Relaxed structures: Im-3m Li(100) on P42/n Zr3Ge(100)

10 cells of Li(100) on 2 of Zr3Ge(100), with [013] along [001]; the film is strained by +0.9% and −0.6% in the plane and −0.1% along its normal. The learned potential PET-MAD placed the film on the substrate, for up to three pairs of terminations. DFT then relaxed up to 6 Å on each side of the interface, with the rest of the substrate held and the rest of the film rigid, and the same atoms of each slab alone.

The interface (Ge24Li70Zr72), relaxed in r2SCAN+rVV10:
166
Lattice="10.9207 0 0 0 11.0786 0 0 0 40.32" pbc="T T F"
Zr 2.363 10.204 6.667
Zr 7.823 10.204 6.667
Zr 5.452 0.844 6.888
Zr 10.912 0.844 6.888
Zr 1.574 5.7 7.244
Zr 7.034 5.7 7.244
Zr 5.414 8.619 7.555
Zr 10.874 8.619 7.555
Ge 4.33 5.969 7.696
Ge 9.79 5.969 7.696
Zr 2.675 2.034 7.905
Zr 8.135 2.034 7.905
Zr 0.001 3.552 8.634
Zr 5.461 3.552 8.634
Ge 3.917 10.636 8.826
Ge 9.377 10.636 8.826
Zr 2.723 7.969 8.942
Zr 8.183 7.969 8.942
Zr 1.23 10.785 9.547
Zr 6.69 10.785 9.547
Zr 2.851 4.67 9.897
Zr 8.311 4.67 9.897
Zr 0.242 6.699 10.085
Zr 5.702 6.699 10.085
Ge 1.566 2.291 10.604
Ge 7.027 2.291 10.604
Zr 4.249 1.547 10.744
Zr 9.71 1.547 10.744
Zr 4.247 9.521 11.364
Zr 9.707 9.521 11.364
Ge 1.577 8.795 11.524
Ge 7.038 8.795 11.524
Zr 0.182 4.361 11.97
Zr 5.642 4.361 11.97
Zr 2.912 6.447 12.241
Zr 8.373 6.447 12.241
Zr 1.209 0.295 12.61
Zr 6.669 0.295 12.61
Zr 2.769 3.147 13.06
Zr 8.229 3.147 13.06
Ge 3.894 0.459 13.33
Ge 9.354 0.459 13.33
Zr 0.039 7.536 13.454
Zr 5.499 7.536 13.454
Zr 2.691 9.081 14.21
Zr 8.152 9.081 14.21
Ge 4.296 5.08 14.335
Ge 9.757 5.08 14.335
Zr 5.421 2.392 14.605
Zr 10.882 2.392 14.605
Zr 1.521 5.244 15.055
Zr 6.982 5.244 15.055
Zr 5.278 10.171 15.424
Zr 10.739 10.171 15.424
Zr 2.548 1.178 15.694
Zr 8.008 1.178 15.694
Ge 1.164 7.806 16.143
Ge 6.624 7.806 16.143
Zr 3.939 7.087 16.307
Zr 9.399 7.087 16.307
Zr 3.939 3.992 16.897
Zr 9.399 3.992 16.897
Ge 1.164 3.272 17.061
Ge 6.624 3.272 17.061
Zr 2.564 9.914 17.514
Zr 8.011 9.901 17.513
Zr 5.275 0.917 17.768
Zr 10.728 0.917 17.776
Zr 1.526 5.836 18.168
Zr 6.99 5.835 18.165
Zr 5.427 8.697 18.596
Zr 10.899 8.688 18.599
Ge 4.304 5.985 18.846
Ge 9.763 5.987 18.858
Zr 2.691 2.03 19.019
Zr 8.128 2.004 19.004
Zr 0.007 3.511 19.745
Zr 5.48 3.498 19.774
Ge 9.381 10.621 19.871
Ge 3.929 10.659 19.882
Zr 8.271 7.939 20.12
Zr 2.813 7.967 20.093
Zr 6.699 10.732 20.628
Zr 1.24 10.78 20.614
Zr 2.819 4.638 20.845
Zr 8.239 4.571 20.816
Zr 5.733 6.682 21.096
Zr 0.292 6.755 21.099
Ge 1.506 2.255 21.735
Zr 9.644 1.499 21.799
Ge 6.941 2.178 21.788
Zr 4.164 1.5 21.885
Zr 4.299 9.445 22.305
Zr 9.732 9.45 22.334
Li 10.792 4.207 22.649
Ge 1.595 8.868 22.639
Ge 7.044 8.785 22.679
Li 5.518 4.173 22.863
Li 8.526 6.559 23.089
Li 3.044 6.789 23.094
Li 7.282 0.152 23.431
Li 1.141 0.413 23.501
Li 2.295 3.846 23.659
Li 8.192 3.298 23.778
Li 5.757 7.108 24.142
Li 0.611 6.39 24.293
Li 5.894 1.876 24.763
Li 0.416 8.921 24.858
Li 2.856 10.029 24.866
Li 9.585 0.311 25.044
Li 5.708 9.693 25.017
Li 3.172 1.915 25.143
Li 8.378 8.416 25.147
Li 10.72 3.177 25.24
Li 4.228 5.069 25.182
Li 7.275 5.021 25.538
Li 3.137 7.727 26.466
Li 9.758 5.968 26.652
Li 8.333 2.391 26.816
Li 1.913 4.61 26.801
Li 0.967 1.056 26.862
Li 4.297 0.188 27.042
Li 6.192 7.095 27.046
Li 5.239 3.448 27.098
Li 7.495 10.414 27.054
Li 10.586 9.181 27.242
Li 9.604 0.243 28.647
Li 6.327 1.351 28.647
Li 3.051 2.458 28.647
Li 10.696 3.566 28.647
Li 7.419 4.674 28.647
Li 4.143 5.782 28.647
Li 0.867 6.89 28.647
Li 8.511 7.998 28.647
Li 5.235 9.105 28.647
Li 1.959 10.213 28.647
Li 4.142 0.239 30.329
Li 0.866 1.346 30.329
Li 8.51 2.454 30.329
Li 5.234 3.562 30.329
Li 1.958 4.67 30.329
Li 9.602 5.778 30.329
Li 6.326 6.886 30.329
Li 3.05 7.994 30.329
Li 10.694 9.101 30.329
Li 7.418 10.209 30.329
Li 9.602 0.232 32.001
Li 6.326 1.34 32.001
Li 3.05 2.448 32.001
Li 10.694 3.556 32.001
Li 7.418 4.663 32.001
Li 4.142 5.771 32.001
Li 0.866 6.879 32.001
Li 8.51 7.987 32.001
Li 5.234 9.095 32.001
Li 1.958 10.203 32.001
Li 4.139 0.23 33.846
Li 0.863 1.338 33.846
Li 8.507 2.446 33.846
Li 5.231 3.553 33.846
Li 1.955 4.661 33.846
Li 9.599 5.769 33.846
Li 6.323 6.877 33.846
Li 3.047 7.985 33.846
Li 10.691 9.093 33.846
Li 7.415 10.2 33.846

The strained slab of Im-3m Li(100) alone (Li70), relaxed in r2SCAN+rVV10:
70
Lattice="10.9207 0 0 0 11.0786 0 0 0 24" pbc="T T F"
Li 4.169 0.252 6.797
Li 0.893 1.36 6.797
Li 8.538 2.468 6.797
Li 5.261 3.575 6.797
Li 1.985 4.683 6.797
Li 9.63 5.791 6.797
Li 6.354 6.899 6.797
Li 3.077 8.007 6.797
Li 10.722 9.115 6.797
Li 7.446 10.223 6.797
Li 9.63 0.252 8.645
Li 6.353 1.36 8.645
Li 3.077 2.468 8.645
Li 10.722 3.576 8.645
Li 7.445 4.684 8.645
Li 4.169 5.791 8.645
Li 0.893 6.899 8.645
Li 8.537 8.007 8.645
Li 5.261 9.115 8.645
Li 1.985 10.223 8.645
Li 4.168 0.249 10.319
Li 0.892 1.357 10.319
Li 8.536 2.464 10.319
Li 5.26 3.572 10.319
Li 1.984 4.68 10.319
Li 9.628 5.788 10.319
Li 6.352 6.896 10.319
Li 3.076 8.004 10.319
Li 10.72 9.111 10.319
Li 7.444 10.219 10.319
Li 9.628 0.246 12.003
Li 6.351 1.354 12.003
Li 3.075 2.462 12.003
Li 10.72 3.569 12.003
Li 7.444 4.677 12.003
Li 4.167 5.785 12.003
Li 0.891 6.893 12.003
Li 8.536 8.001 12.003
Li 5.259 9.109 12.003
Li 1.983 10.216 12.003
Li 4.166 0.242 13.685
Li 0.89 1.35 13.685
Li 8.534 2.458 13.685
Li 5.258 3.565 13.685
Li 1.982 4.673 13.685
Li 9.626 5.781 13.685
Li 6.35 6.889 13.685
Li 3.074 7.997 13.685
Li 10.718 9.105 13.685
Li 7.442 10.213 13.685
Li 9.626 0.235 15.357
Li 6.35 1.343 15.357
Li 3.074 2.451 15.357
Li 10.718 3.559 15.357
Li 7.442 4.667 15.357
Li 4.166 5.774 15.357
Li 0.89 6.882 15.357
Li 8.534 7.99 15.357
Li 5.258 9.098 15.357
Li 1.982 10.206 15.357
Li 4.163 0.233 17.203
Li 0.887 1.341 17.203
Li 8.531 2.449 17.203
Li 5.255 3.557 17.203
Li 1.979 4.664 17.203
Li 9.623 5.772 17.203
Li 6.347 6.88 17.203
Li 3.071 7.988 17.203
Li 10.716 9.096 17.203
Li 7.439 10.204 17.203

The interface (Ge24Li70Zr72), relaxed in r2SCAN+rVV10:
166
Lattice="10.9207 0 0 0 11.0786 0 0 0 40.32" pbc="T T F"
Ge 1.274 3.308 6.588
Ge 6.735 3.308 6.588
Zr 4.08 3.885 6.599
Zr 9.541 3.885 6.599
Zr 2.435 10.018 7.303
Zr 7.895 10.018 7.303
Zr 5.428 0.938 7.472
Zr 10.888 0.938 7.472
Zr 1.501 5.831 7.743
Zr 6.961 5.831 7.743
Zr 5.366 8.645 8.17
Zr 10.826 8.645 8.17
Ge 4.264 6.015 8.287
Ge 9.725 6.015 8.287
Zr 2.728 1.977 8.548
Zr 8.189 1.977 8.548
Zr 0.044 3.531 9.312
Zr 5.504 3.531 9.312
Ge 3.926 10.632 9.459
Ge 9.386 10.632 9.459
Zr 2.703 7.966 9.628
Zr 8.164 7.966 9.628
Zr 1.232 10.804 10.151
Zr 6.692 10.804 10.151
Zr 2.872 4.658 10.469
Zr 8.332 4.658 10.469
Zr 0.177 6.695 10.696
Zr 5.638 6.695 10.696
Ge 1.59 2.29 11.262
Ge 7.051 2.29 11.262
Zr 4.265 1.544 11.403
Zr 9.725 1.544 11.403
Zr 4.251 9.531 11.991
Zr 9.712 9.531 11.991
Ge 1.566 8.812 12.155
Ge 7.027 8.812 12.155
Zr 0.182 4.361 12.603
Zr 5.642 4.361 12.603
Zr 2.912 6.447 12.874
Zr 8.373 6.447 12.874
Zr 1.209 0.295 13.243
Zr 6.669 0.295 13.243
Zr 2.769 3.147 13.693
Zr 8.229 3.147 13.693
Ge 3.894 0.459 13.963
Ge 9.354 0.459 13.963
Zr 0.039 7.536 14.088
Zr 5.499 7.536 14.088
Zr 2.691 9.081 14.843
Zr 8.152 9.081 14.843
Ge 4.296 5.08 14.968
Ge 9.757 5.08 14.968
Zr 5.421 2.392 15.238
Zr 10.882 2.392 15.238
Zr 1.521 5.244 15.688
Zr 6.982 5.244 15.688
Zr 5.278 10.171 16.057
Zr 10.739 10.171 16.057
Zr 2.548 1.178 16.327
Zr 8.008 1.178 16.327
Ge 1.164 7.806 16.776
Ge 6.624 7.806 16.776
Zr 3.939 7.087 16.94
Zr 9.399 7.087 16.94
Zr 3.929 3.992 17.541
Zr 9.386 3.987 17.538
Ge 1.156 3.275 17.695
Ge 6.62 3.271 17.693
Zr 2.534 9.904 18.199
Zr 8 9.902 18.187
Zr 5.305 0.904 18.426
Zr 10.757 0.901 18.41
Zr 1.504 5.846 18.808
Zr 6.962 5.846 18.804
Zr 5.445 8.69 19.251
Zr 10.903 8.652 19.29
Ge 4.267 6.015 19.479
Ge 9.715 6.003 19.485
Zr 2.682 2.029 19.649
Zr 8.141 2.009 19.657
Zr 5.481 3.528 20.369
Zr 10.914 3.507 20.391
Ge 9.37 10.615 20.529
Ge 3.922 10.628 20.57
Zr 2.778 7.994 20.802
Zr 8.196 7.954 20.816
Zr 1.215 10.818 21.165
Zr 6.66 10.773 21.193
Zr 2.801 4.615 21.47
Zr 8.256 4.604 21.481
Zr 0.352 6.492 21.666
Zr 5.735 6.696 21.675
Zr 4.14 1.589 22.412
Ge 6.962 2.216 22.36
Ge 1.44 2.26 22.404
Zr 9.589 1.452 22.489
Li 10.04 9.364 22.601
Li 4.385 9.604 22.975
Li 5.555 4.117 23.373
Li 10.799 4.256 23.452
Li 3.345 6.647 23.666
Li 1.406 8.609 23.68
Li 7.479 9.159 23.734
Li 1.617 0.316 24.043
Li 7.667 6.227 23.95
Li 2.614 3.612 24.294
Li 6.708 0.694 24.471
Li 8.063 3.384 24.631
Li 9.855 7.255 24.638
Li 5.534 7.829 25.106
Li 10.069 10.499 25.119
Li 0.299 2.344 25.299
Li 1.455 6 25.374
Li 3.868 1.407 25.562
Li 4.744 4.952 25.617
Li 3.036 9.436 25.577
Li 10.064 4.769 26.652
Li 8.954 1.427 26.807
Li 7.141 5.948 26.831
Li 8.062 9.097 26.76
Li 5.277 10.357 26.804
Li 6.007 2.687 26.904
Li 0.465 8.323 26.881
Li 1.483 0.372 27.092
Li 2.54 3.704 27.117
Li 3.62 7.066 27.118
Li 6.986 0.397 28.672
Li 3.71 1.504 28.672
Li 0.433 2.612 28.672
Li 8.078 3.72 28.672
Li 4.802 4.828 28.672
Li 1.525 5.936 28.672
Li 9.17 7.044 28.672
Li 5.894 8.152 28.672
Li 2.617 9.259 28.672
Li 10.262 10.367 28.672
Li 1.524 0.393 30.354
Li 9.168 1.5 30.354
Li 5.892 2.608 30.354
Li 2.616 3.716 30.354
Li 10.26 4.824 30.354
Li 6.984 5.932 30.354
Li 3.708 7.04 30.354
Li 0.432 8.148 30.354
Li 8.076 9.255 30.354
Li 4.8 10.363 30.354
Li 6.984 0.386 32.026
Li 3.708 1.494 32.026
Li 0.432 2.602 32.026
Li 8.076 3.71 32.026
Li 4.8 4.817 32.026
Li 1.524 5.925 32.026
Li 9.168 7.033 32.026
Li 5.892 8.141 32.026
Li 2.616 9.249 32.026
Li 10.26 10.357 32.026
Li 1.521 0.384 33.871
Li 9.166 1.492 33.871
Li 5.889 2.599 33.871
Li 2.613 3.707 33.871
Li 10.258 4.815 33.871
Li 6.981 5.923 33.871
Li 3.705 7.031 33.871
Li 0.429 8.139 33.871
Li 8.073 9.247 33.871
Li 4.797 10.354 33.871

The interface (Ge24Li70Zr72), relaxed in r2SCAN+rVV10:
166
Lattice="10.9207 0 0 0 11.0786 0 0 0 40.96" pbc="T T F"
Ge 1.363 7.91 6.8
Ge 6.824 7.91 6.8
Zr 4.044 7.181 6.932
Zr 9.504 7.181 6.932
Zr 4.011 4.002 7.436
Zr 9.471 4.002 7.436
Ge 1.189 3.239 7.492
Ge 6.649 3.239 7.492
Zr 2.559 9.992 8.121
Zr 8.019 9.992 8.121
Zr 5.386 0.949 8.403
Zr 10.846 0.949 8.403
Zr 1.455 5.771 8.515
Zr 6.915 5.771 8.515
Zr 5.376 8.69 9.131
Zr 10.837 8.69 9.131
Ge 4.235 5.976 9.343
Ge 9.695 5.976 9.343
Zr 2.7 2.026 9.449
Zr 8.16 2.026 9.449
Zr 0.007 3.51 10.229
Zr 5.468 3.51 10.229
Ge 3.914 10.656 10.384
Ge 9.374 10.656 10.384
Zr 2.721 7.941 10.563
Zr 8.181 7.941 10.563
Zr 1.229 10.797 11.06
Zr 6.689 10.797 11.06
Zr 2.869 4.634 11.432
Zr 8.33 4.634 11.432
Zr 0.156 6.697 11.712
Zr 5.617 6.697 11.712
Ge 1.566 2.267 12.161
Ge 7.027 2.267 12.161
Zr 4.251 1.547 12.325
Zr 9.712 1.547 12.325
Zr 4.251 9.531 12.915
Zr 9.712 9.531 12.915
Ge 1.566 8.812 13.079
Ge 7.027 8.812 13.079
Zr 0.182 4.361 13.528
Zr 5.642 4.361 13.528
Zr 2.912 6.447 13.798
Zr 8.373 6.447 13.798
Zr 1.209 0.295 14.167
Zr 6.669 0.295 14.167
Zr 2.769 3.147 14.617
Zr 8.229 3.147 14.617
Ge 3.894 0.459 14.887
Ge 9.354 0.459 14.887
Zr 0.039 7.536 15.012
Zr 5.499 7.536 15.012
Zr 2.691 9.081 15.768
Zr 8.152 9.081 15.768
Ge 4.296 5.08 15.892
Ge 9.757 5.08 15.892
Zr 5.421 2.392 16.162
Zr 10.882 2.392 16.162
Zr 1.521 5.244 16.612
Zr 6.982 5.244 16.612
Zr 5.278 10.171 16.981
Zr 10.739 10.171 16.981
Zr 2.548 1.178 17.252
Zr 8.008 1.178 17.252
Ge 1.151 7.811 17.692
Ge 6.609 7.81 17.7
Zr 9.39 7.095 17.835
Zr 3.935 7.09 17.856
Zr 3.958 3.985 18.473
Zr 9.412 3.989 18.472
Ge 1.183 3.272 18.626
Ge 6.646 3.276 18.637
Zr 2.529 9.886 19.084
Zr 7.974 9.885 19.1
Zr 5.3 0.909 19.312
Zr 10.75 0.908 19.278
Zr 1.499 5.847 19.697
Zr 6.958 5.86 19.724
Zr 5.436 8.673 20.219
Zr 10.875 8.686 20.189
Ge 4.255 5.992 20.416
Ge 9.718 6.027 20.372
Zr 2.753 2.027 20.611
Zr 8.227 2.075 20.642
Zr 0.021 3.47 21.328
Zr 5.518 3.483 21.352
Ge 3.865 10.586 21.482
Ge 9.335 10.632 21.463
Zr 2.698 8.007 21.673
Zr 8.165 8.027 21.739
Zr 1.156 10.966 21.893
Zr 6.653 11.021 21.96
Zr 2.71 4.591 22.323
Zr 8.279 4.727 22.342
Zr 0.355 6.439 22.561
Zr 5.797 6.419 22.628
Li 4.023 1.261 23.286
Li 5.044 9.206 23.41
Li 9.345 1.15 23.496
Li 10.349 9.203 23.551
Li 1.435 2.129 24.019
Li 7.202 2.842 24.218
Li 2.497 9.701 24.312
Li 4.652 3.632 24.398
Li 10.662 4.338 24.381
Li 3.241 6.629 24.433
Li 7.631 9.221 24.84
Li 8.667 6.481 24.883
Li 6.211 0.618 25.216
Li 0.929 7.461 25.53
Li 5.835 5.634 25.618
Li 0.199 10.914 25.67
Li 2.223 4.25 25.758
Li 9.674 2.548 25.93
Li 4.724 8.545 25.939
Li 3.338 0.833 25.969
Li 7.7 4.109 27.121
Li 8.529 0.417 27.183
Li 10.793 5.242 27.231
Li 9.78 8.533 27.18
Li 4.628 3.02 27.273
Li 1.153 1.956 27.427
Li 3.403 6.304 27.391
Li 2.259 9.527 27.401
Li 6.817 7.498 27.466
Li 5.485 10.66 27.627
Li 3.333 0.74 29.084
Li 6.609 1.848 29.084
Li 9.886 2.956 29.084
Li 2.241 4.064 29.084
Li 5.518 5.172 29.084
Li 8.794 6.279 29.084
Li 1.149 7.387 29.084
Li 4.425 8.495 29.084
Li 7.702 9.603 29.084
Li 0.057 10.711 29.084
Li 8.792 0.744 30.766
Li 1.148 1.852 30.766
Li 4.424 2.96 30.766
Li 7.7 4.068 30.766
Li 0.056 5.176 30.766
Li 3.332 6.283 30.766
Li 6.608 7.391 30.766
Li 9.884 8.499 30.766
Li 2.24 9.607 30.766
Li 5.516 10.715 30.766
Li 3.332 0.751 32.438
Li 6.608 1.859 32.438
Li 9.884 2.966 32.438
Li 2.24 4.074 32.438
Li 5.516 5.182 32.438
Li 8.792 6.29 32.438
Li 1.148 7.398 32.438
Li 4.424 8.506 32.438
Li 7.7 9.614 32.438
Li 0.056 10.722 32.438
Li 8.789 0.753 34.283
Li 1.145 1.861 34.283
Li 4.421 2.969 34.283
Li 7.697 4.077 34.283
Li 0.053 5.184 34.283
Li 3.329 6.292 34.283
Li 6.605 7.4 34.283
Li 9.882 8.508 34.283
Li 2.237 9.616 34.283
Li 5.513 10.724 34.283
